Relaxed surfaces of Ag2CaTe2 (P-3m1)

Miller indices refer to the conventional cell with roughly a = 4.5 Å, c = 7.5 Å. A slab's termination, or an adsorbate's site, needn't be the most stable one. Unless it was free, the lattice is the bulk crystal's, which may come from another functional.

A (10-11) slab (8 Ag, 4 Ca and 8 Te atoms), relaxed in r2SCAN+rVV10:
20
Lattice="4.5507 0 0 2.2754 8.5066 0 0 0 27.4162" pbc="T T F"
Te 4.545 0.21 7.873
Ag 2.27 1.628 8.62
Ca 4.546 6.658 8.615
Te 2.272 4.461 8.658
Ag 4.546 3.026 9.591
Ag 4.543 0.277 10.712
Te 4.544 7.04 11.627
Ca 2.273 4.829 11.845
Te 4.554 2.661 12.383
Ag 2.28 1.015 12.904
Ag 4.546 6.869 14.513
Te 2.272 5.223 15.033
Ca 4.553 3.055 15.571
Te 2.282 0.845 15.79
Ag 2.283 7.607 16.704
Ag 2.28 4.859 17.825
Ca 2.28 1.226 18.802
Te 4.554 3.423 18.758
Ag 4.556 6.256 18.797
Te 2.281 7.674 19.543

A (10-12) slab (12 Ag, 6 Ca and 12 Te atoms), relaxed in r2SCAN+rVV10:
30
Lattice="4.5507 0 0 0 10.9068 0 0 0 29.3561" pbc="T T F"
Te 2.275 3.165 7.267
Te 2.275 7.447 7.911
Ca 0 5.239 7.99
Ag 0 1.895 8.075
Ag 0 8.67 8.845
Te 0 0.198 10.23
Ca 2.275 2.482 10.444
Ag 2.275 9.357 10.364
Ag 2.275 6.439 10.58
Te 0 4.634 11.015
Te 2.275 8.212 12.942
Ag 0 6.479 13.165
Ca 0 10.427 13.327
Te 2.275 1.71 13.554
Ag 0 3.495 13.682
Ag 2.275 3.593 15.674
Te 0 5.378 15.802
Ca 2.275 7.567 16.029
Ag 2.275 0.608 16.191
Te 0 9.782 16.414
Te 2.275 2.454 18.341
Ag 0 0.649 18.776
Ca 0 4.606 18.912
Ag 0 8.638 18.992
Te 2.275 6.889 19.126
Ag 2.275 9.324 20.511
Ag 2.275 5.193 21.281
Ca 2.275 1.849 21.366
Te 0 10.547 21.445
Te 0 3.923 22.089

A (0001) slab (4 Ag, 2 Ca and 4 Te atoms), relaxed in r2SCAN+rVV10:
10
Lattice="4.5507 0 0 -2.2754 3.941 0 0 0 28.4692" pbc="T T F"
Ag 2.275 1.314 8.14
Te 0 2.627 8.598
Ca 0 0 10.459
Te 2.275 1.314 12.213
Ag 0 2.627 13.426
Ag 2.275 1.314 15.043
Te 0 2.627 16.257
Ca 0 0 18.011
Te 2.275 1.314 19.871
Ag 0 2.627 20.329

A (10-13) slab (12 Ag, 6 Ca and 12 Te atoms), relaxed in r2SCAN+rVV10:
30
Lattice="4.5507 0 0 2.2754 14.022 0 0 0 27.7726" pbc="T T F"
Te 2.275 2.217 7.549
Ag 4.551 0.817 8.07
Ca 4.551 4.081 8.684
Te 2.275 6.24 9.137
Te 2.275 12.641 9.679
Ag 4.551 7.251 10.282
Ag 4.551 11.301 10.271
Ca 2.275 0.81 10.516
Te 4.551 2.827 11.485
Ag 2.275 4.686 11.56
Ag 2.275 7.568 11.938
Te 4.551 9.325 12.143
Ca 2.275 11.529 12.736
Te 4.551 13.577 13.525
Ag 4.551 1.239 13.893
Ag 4.551 4.274 13.88
Te 2.275 5.958 14.248
Ca 4.551 8.006 15.037
Te 2.275 10.21 15.629
Ag 4.551 11.967 15.834
Ag 2.275 0.827 16.212
Te 4.551 2.686 16.288
Ca 2.275 4.703 17.257
Ag 2.275 8.234 17.501
Ag 2.275 12.284 17.49
Te 4.551 6.894 18.093
Te 4.551 13.295 18.636
Ca 4.551 1.432 19.089
Ag 4.551 4.696 19.703
Te 2.275 3.296 20.224
